Relaxed surfaces of GaFe8 (C2/m)

Miller indices refer to the conventional cell with roughly a = 12.2 Å, b = 4.1 Å, c = 4.8 Å, beta = 115.2°. A slab's termination, or an adsorbate's site, needn't be the most stable one. Unless it was free, the lattice is the bulk crystal's, which may come from another functional.

A (201) slab (32 Fe and 4 Ga atoms, net moment 86.5 μB), relaxed in r2SCAN with the first 14 atoms held:
36
Lattice="4.0777 0 0 2.0388 9.2188 0 0 0 25.1975" pbc="T T F"
Fe 4.078 7.419 10.537
Fe 4.078 4.969 10.866
Fe 4.078 2.499 11.173
Ga 0 0 11.48
Fe 2.039 6.72 11.787
Fe 2.039 4.249 12.094
Fe 2.039 1.799 12.423
Fe 4.078 8.529 12.774
Fe 4.078 6.1 13.038
Fe 4.078 3.61 13.389
Fe 4.078 1.16 13.719
Fe 2.039 7.908 14.025
Ga 2.039 5.41 14.332
Fe 2.039 2.911 14.639
Fe 2.039 7.186 7.17
Fe 2.039 4.794 7.407
Fe 2.039 2.07 7.758
Fe 4.078 8.828 8.059
Fe 4.078 6.324 8.283
Ga 4.078 3.759 8.508
Fe 4.078 1.291 8.902
Fe 2.039 8.085 9.271
Fe 2.039 5.635 9.592
Fe 2.039 3.133 9.88
Fe 2.039 0.698 10.188
Fe 2.039 0.44 14.973
Fe 4.078 7.195 15.282
Fe 4.078 4.719 15.628
Fe 4.078 2.288 15.87
Fe 2.039 9.063 16.278
Fe 2.039 6.619 16.625
Fe 2.039 4.103 16.894
Ga 2.039 1.593 17.256
Fe 4.078 8.211 17.4
Fe 4.078 5.693 17.784
Fe 4.078 3.259 17.978

A (111) slab (32 Fe and 4 Ga atoms, net moment 86.4 μB), relaxed in r2SCAN:
36
Lattice="6.2668 0 0 0.6634 6.4121 0 0 0 24.4939" pbc="T T F"
Fe 6.309 1.346 7.274
Fe 3.942 2.185 7.443
Fe 1.641 3.18 7.781
Fe 5.616 3.923 7.974
Ga 3.357 4.976 8.082
Fe 1.017 5.656 8.542
Fe 4.393 0.202 8.804
Fe 2.012 1.061 9.044
Fe 5.968 2 9.468
Fe 3.617 2.868 9.702
Fe 1.318 3.767 10.067
Fe 5.276 4.619 10.312
Fe 3.009 5.535 10.601
Ga 0.67 6.403 10.95
Fe 3.93 0.888 11.157
Fe 1.666 1.796 11.515
Fe 5.598 2.651 11.827
Fe 3.302 3.587 12.057
Fe 0.975 4.396 12.437
Fe 4.946 5.332 12.667
Fe 2.611 6.188 12.978
Fe 5.95 0.683 13.337
Ga 3.607 1.58 13.544
Fe 1.268 2.449 13.892
Fe 5.267 3.364 14.182
Fe 2.959 4.216 14.427
Fe 0.659 5.115 14.792
Fe 4.575 5.983 15.026
Fe 1.602 0.51 15.45
Fe 5.488 1.369 15.69
Fe 3.26 2.327 15.952
Ga 0.92 3.007 16.412
Fe 4.927 4.06 16.52
Fe 2.636 4.803 16.713
Fe 6.601 5.798 17.051
Fe 3.571 0.225 17.22

A (110) slab (48 Fe and 6 Ga atoms, net moment 128.2 μB), relaxed in r2SCAN:
54
Lattice="6.4463 0 0 2.5772 8.6955 0 0 0 25.6167" pbc="T T F"
Ga 6.247 0.143 7.149
Fe 6.324 2.812 7.637
Fe 4.391 7.314 7.578
Fe 1.879 1.347 7.986
Fe 6.312 5.584 8
Fe 6.435 8.526 8.34
Fe 1.855 4.145 8.362
Fe 3.865 2.649 8.698
Fe 8.387 6.896 8.655
Fe 3.903 5.452 9.099
Fe 5.736 1.192 9.274
Fe 3.818 8.307 9.638
Fe 5.79 3.939 9.682
Fe 5.759 6.794 9.999
Fe 1.269 2.457 10.062
Fe 3.205 0.959 10.444
Fe 7.715 5.307 10.447
Ga 3.233 3.792 10.899
Ga 7.739 8.086 10.885
Fe 3.253 6.575 11.303
Fe 5.17 2.254 11.371
Fe 0.665 0.75 11.763
Fe 5.186 5.105 11.77
Fe 7.097 3.597 12.199
Fe 5.164 7.925 12.154
Fe 2.589 2.042 12.591
Fe 7.095 6.377 12.586
Fe 4.5 0.584 13.026
Fe 2.571 4.945 13.031
Fe 2.569 7.725 13.418
Fe 4.502 3.397 13.463
Fe 4.481 6.216 13.846
Fe 6.424 1.876 13.854
Fe 1.919 0.372 14.246
Fe 6.413 4.747 14.314
Ga 1.927 3.236 14.732
Ga 6.433 7.529 14.718
Fe 3.884 1.667 15.173
Fe 1.952 6.014 15.17
Fe 5.82 0.169 15.555
Fe 3.907 4.527 15.618
Fe 3.877 7.382 15.935
Fe 5.849 3.014 15.979
Fe 1.353 1.434 16.343
Fe 5.763 5.87 16.518
Fe 5.801 8.672 16.919
Fe 7.726 4.425 16.962
Fe 3.231 2.796 17.277
Fe 7.811 7.177 17.254
Fe 5.21 1.279 17.631
Fe 3.354 5.738 17.616
Fe 5.275 4.008 18.038
Fe 3.342 8.51 17.98
Ga 0.842 2.483 18.468

A (11-1) slab (32 Fe and 4 Ga atoms, net moment 85.9 μB), relaxed in r2SCAN with the first 14 atoms held:
36
Lattice="6.2668 0 0 -2.9502 5.5277 0 0 0 26.166" pbc="T T F"
Fe 0.647 2.655 10.856
Ga 0.96 0.176 11.196
Fe -1.676 3.225 11.535
Fe 4.892 0.818 11.862
Fe 2.286 3.899 12.226
Fe 2.619 1.468 12.581
Fe -0.035 4.499 12.906
Fe 0.298 2.069 13.26
Fe -2.308 5.15 13.625
Fe 4.26 2.743 13.951
Ga 4.574 0.264 14.291
Fe 1.937 3.313 14.63
Fe 2.238 0.906 14.957
Fe -0.368 3.987 15.321
Fe -0.64 1.893 7.277
Fe 2.983 4.905 7.496
Fe 3.235 2.49 7.846
Ga 3.545 0.028 7.933
Fe 1.025 3.192 8.507
Fe 1.312 0.786 8.708
Fe -1.321 3.83 9.039
Fe 5.264 1.364 9.495
Fe 2.644 4.414 9.809
Fe 2.941 1.98 10.184
Fe 0.35 5.066 10.489
Fe -0.028 1.559 15.695
Fe 3.575 4.602 15.99
Fe 3.899 2.158 16.33
Fe 1.294 5.239 16.706
Fe 1.615 2.809 17.163
Ga 1.904 0.314 17.467
Fe -0.748 3.382 17.65
Fe -0.441 1.033 18.06
Fe 3.316 4.142 18.344
Fe 3.601 1.739 18.675
Fe 0.975 4.674 18.911

A (201) slab (64 Fe and 8 Ga atoms, net moment 172.3 μB), relaxed in r2SCAN:
72
Lattice="8.1554 0 0 2.0388 9.2188 0 0 0 25.8122" pbc="T T F"
Fe 2.051 7.194 7.206
Fe 2.04 4.762 7.509
Fe 2.043 2.114 7.756
Fe 6.107 2.051 7.803
Fe 8.207 8.826 8.063
Fe 4.018 8.858 8.091
Fe 4.042 6.349 8.363
Fe 8.201 6.345 8.365
Ga 4.168 3.765 8.468
Ga 8.05 3.788 8.452
Fe 4.073 1.262 8.924
Fe 8.156 1.322 8.914
Fe 6.113 7.973 9.167
Fe 2.04 8.11 9.317
Fe 6.118 5.529 9.512
Fe 2.043 5.67 9.639
Fe 6.116 3.089 9.912
Fe 2.034 3.156 9.867
Fe 2.037 0.707 10.203
Fe 6.112 0.675 10.197
Fe 8.135 7.417 10.549
Fe 4.097 7.427 10.551
Fe 4.101 4.952 10.816
Fe 8.136 4.951 10.814
Fe 4.071 2.485 11.17
Fe 8.158 2.496 11.169
Ga 8.154 0.007 11.526
Ga 6.112 9.19 11.47
Fe 2.04 6.725 11.824
Fe 6.116 6.7 11.785
Fe 2.04 4.248 12.071
Fe 6.118 4.242 12.093
Fe 2.036 1.804 12.436
Fe 6.116 1.795 12.438
Fe 4.085 8.541 12.792
Fe 8.145 8.534 12.791
Fe 4.088 6.094 13.022
Fe 8.148 6.088 13.02
Fe 4.078 3.615 13.374
Fe 8.158 3.605 13.376
Fe 4.076 1.167 13.72
Fe 8.154 1.162 13.741
Fe 2.038 7.903 13.988
Fe 6.117 7.928 14.027
Ga 2.04 5.403 14.286
Ga 6.121 5.438 14.342
Fe 2.036 2.914 14.643
Fe 6.123 2.925 14.642
Fe 2.058 0.459 14.998
Fe 6.093 0.457 14.997
Fe 4.098 7.212 15.263
Fe 8.136 7.202 15.261
Fe 4.082 4.734 15.616
Fe 8.157 4.703 15.609
Fe 4.078 2.321 15.901
Fe 8.16 2.254 15.945
Fe 2.034 8.958 16.173
Fe 6.115 9.099 16.3
Fe 2.038 6.518 16.495
Fe 6.12 6.655 16.645
Fe 2.038 4.088 16.898
Fe 6.122 4.147 16.888
Ga 6.026 1.644 17.344
Ga 2.145 1.622 17.36
Fe 4.032 8.283 17.448
Fe 8.191 8.279 17.449
Fe 4.026 5.802 17.75
Fe 8.215 5.77 17.721
Fe 4.087 3.359 18.009
Fe 8.151 3.295 18.056
Fe 8.154 0.648 18.303
Fe 2.027 7.434 18.606
